Relaxed structures from a DFT study of SiClCH3 adsorbed on Si-terminated HfSi(210) (axes b < c < a)

They can include metastable forms and reference structures, such as a clean host or a free molecule. Learned potentials proposed many of the starting structures, and made any amorphous part.

A slab (CClH3Hf24Si25), relaxed in rev-vdW-DF2 with the first 20 atoms held:
54
Lattice="11.48 0 0 -4.7718 9.3161 0 0 0 22.5" pbc="T T F"
Si 0.788 1.233 6
Si 4.815 4.577 6
Si -1.598 5.891 6
Si 2.429 9.235 6
Hf 9.566 1.217 6.156
Hf 3.223 2.393 6.156
Hf 7.18 5.875 6.156
Hf 0.837 7.051 6.156
Hf 6.514 2.595 6.669
Hf 0.172 3.771 6.669
Hf 4.129 7.253 6.669
Hf -2.214 8.428 6.669
Si 4.923 0.411 6.825
Si 8.95 3.754 6.825
Si 2.537 5.069 6.825
Si 6.564 8.412 6.825
Si 2.329 3.303 8.543
Si 7.395 4.618 8.543
Si -0.057 7.961 8.543
Si 5.009 9.276 8.543
Hf 4.69 4.61 8.748
Hf 0.739 1.104 8.765
Hf -1.637 5.761 8.754
Hf 2.296 9.269 8.761
Hf 4.025 1.354 9.227
Hf 9.181 2.487 9.248
Hf 6.797 7.146 9.242
Hf 1.637 5.994 9.263
Si 4.067 7.179 9.348
Si 6.456 2.521 9.36
Si 0.078 3.756 9.392
Si -2.302 8.418 9.35
Hf 2.264 3.276 11.17
Hf 7.388 4.521 11.182
Hf -0.15 8.01 11.211
Hf 4.999 9.176 11.186
Si 4.969 3.311 11.334
Si -2.534 6.722 11.277
Si 2.592 7.958 11.331
Si -0.145 2.071 11.361
Hf 1.602 0.09 11.633
Hf 6.745 1.223 11.629
Hf 4.43 5.899 11.603
Hf -0.782 4.749 11.796
Si 9.034 2.516 12.05
Si 1.768 5.743 12.044
Si 3.997 1.206 12.053
Si 6.698 7.203 12.069
Si 0.385 7.048 13.573
Cl -0.919 5.24 14.317
H 2.209 7.922 14.977
C 1.364 7.245 15.18
H 1.748 6.287 15.554
H 0.723 7.702 15.949

A slab (CClH3Hf24Si25), relaxed in rev-vdW-DF2 with the first 20 atoms held:
54
Lattice="11.48 0 0 -4.7718 9.3161 0 0 0 22.5" pbc="T T F"
Si 0.788 1.233 6
Si 4.815 4.577 6
Si -1.598 5.891 6
Si 2.429 9.235 6
Hf 9.566 1.217 6.156
Hf 3.223 2.393 6.156
Hf 7.18 5.875 6.156
Hf 0.837 7.051 6.156
Hf 6.514 2.595 6.669
Hf 0.172 3.771 6.669
Hf 4.129 7.253 6.669
Hf -2.214 8.428 6.669
Si 4.923 0.411 6.825
Si 8.95 3.754 6.825
Si 2.537 5.069 6.825
Si 6.564 8.412 6.825
Si 2.329 3.303 8.543
Si 7.395 4.618 8.543
Si -0.057 7.961 8.543
Si 5.009 9.276 8.543
Hf 2.302 9.271 8.745
Hf 0.741 1.101 8.758
Hf 4.687 4.613 8.754
Hf -1.646 5.768 8.768
Hf 4.025 1.336 9.238
Hf 9.181 2.491 9.24
Hf 1.639 5.994 9.242
Si 6.453 2.521 9.345
Si 0.08 3.758 9.348
Hf 6.799 7.153 9.259
Si 4.064 7.178 9.354
Si -2.306 8.426 9.395
Hf 2.251 3.343 11.181
Hf 7.407 4.49 11.173
Hf -0.13 8 11.187
Hf 4.977 9.178 11.227
Si -0.144 2.088 11.283
Si 4.967 3.322 11.342
Si -2.485 6.726 11.344
Si 2.554 7.971 11.332
Hf 6.755 1.245 11.62
Hf -0.785 4.729 11.634
Hf 4.335 5.891 11.62
Hf 1.582 0.085 11.803
Si 4.023 1.201 12.04
Si 6.7 7.036 12
Si 9.055 2.55 12.051
Si 1.605 5.854 12.071
Si 5.859 8.606 13.591
Cl 1.187 0.325 14.317
H 4.733 7.044 15.142
C 5.605 7.71 15.239
H 6.483 7.119 15.533
H 5.391 8.447 16.029

A slab (CClH3Hf24Si25), relaxed in rev-vdW-DF2 with the first 20 atoms held:
54
Lattice="11.48 0 0 -4.7718 9.3161 0 0 0 22.5" pbc="T T F"
Si 0.788 1.233 6
Si 4.815 4.577 6
Si -1.598 5.891 6
Si 2.429 9.235 6
Hf 9.566 1.217 6.156
Hf 3.223 2.393 6.156
Hf 7.18 5.875 6.156
Hf 0.837 7.051 6.156
Hf 6.514 2.595 6.669
Hf 0.172 3.771 6.669
Hf 4.129 7.253 6.669
Hf -2.214 8.428 6.669
Si 4.923 0.411 6.825
Si 8.95 3.754 6.825
Si 2.537 5.069 6.825
Si 6.564 8.412 6.825
Si 2.329 3.303 8.543
Si 7.395 4.618 8.543
Si -0.057 7.961 8.543
Si 5.009 9.276 8.543
Hf -1.652 5.769 8.749
Hf 0.741 1.107 8.759
Hf 4.681 4.607 8.773
Hf 2.307 9.26 8.76
Hf 9.177 2.488 9.245
Hf 1.641 6.006 9.217
Hf 6.789 7.14 9.239
Hf 4.041 1.348 9.278
Si 6.465 2.524 9.345
Si 0.062 3.766 9.335
Si 4.082 7.166 9.432
Si -2.307 8.425 9.358
Hf 2.201 3.359 11.188
Hf 7.376 4.529 11.194
Hf -0.125 7.937 11.159
Hf 4.999 9.198 11.192
Si -0.164 2.075 11.303
Si 4.975 3.267 11.308
Si -2.536 6.741 11.323
Si 2.589 7.962 11.344
Hf 6.806 1.236 11.603
Hf -0.804 4.751 11.616
Hf 1.62 0.108 11.657
Hf 4.351 5.862 11.938
Si 1.555 5.885 12.013
Si 6.697 7.243 12.034
Si 4.138 1.049 12.088
Si 9.066 2.554 12.074
Si 3.116 2.742 13.455
Cl 4.415 5.855 14.332
C 3.703 2.611 15.24
H 4.785 2.799 15.3
H 3.499 1.598 15.618
H 3.182 3.352 15.861

A slab (CClH3Hf24Si25), relaxed in rev-vdW-DF2 with the first 20 atoms held:
54
Lattice="11.48 0 0 -4.7718 9.3161 0 0 0 22.5" pbc="T T F"
Si 0.788 1.233 6
Si 4.815 4.577 6
Si -1.598 5.891 6
Si 2.429 9.235 6
Hf 9.566 1.217 6.156
Hf 3.223 2.393 6.156
Hf 7.18 5.875 6.156
Hf 0.837 7.051 6.156
Hf 6.514 2.595 6.669
Hf 0.172 3.771 6.669
Hf 4.129 7.253 6.669
Hf -2.214 8.428 6.669
Si 4.923 0.411 6.825
Si 8.95 3.754 6.825
Si 2.537 5.069 6.825
Si 6.564 8.412 6.825
Si 2.329 3.303 8.543
Si 7.395 4.618 8.543
Si -0.057 7.961 8.543
Si 5.009 9.276 8.543
Hf 0.747 1.104 8.746
Hf 2.303 9.27 8.745
Hf 4.692 4.612 8.753
Hf -1.648 5.764 8.765
Hf 4.032 1.338 9.226
Hf 1.642 6.003 9.243
Hf 6.79 7.152 9.239
Hf 9.18 2.484 9.259
Si 0.079 3.767 9.348
Si -2.311 8.418 9.339
Si 6.467 2.507 9.435
Si 4.067 7.182 9.351
Hf 2.266 3.372 11.174
Hf 7.374 4.544 11.236
Hf -0.144 8.019 11.177
Hf 5.046 9.149 11.172
Si -0.053 2.079 11.294
Si 4.949 3.324 11.327
Si -2.525 6.777 11.311
Si 2.572 8.002 11.321
Hf 1.6 0.073 11.624
Hf -0.812 4.739 11.634
Hf 4.361 5.912 11.628
Si 3.942 1.23 12.018
Hf 6.742 1.258 11.966
Si 9.199 2.372 11.992
Si 1.598 5.876 12.063
Si 6.669 7.204 12.058
Si 8.304 3.897 13.502
Cl 6.689 0.915 14.331
C 8.775 3.657 15.314
H 8.865 2.587 15.545
H -1.745 4.153 15.521
H 8.003 4.098 15.961
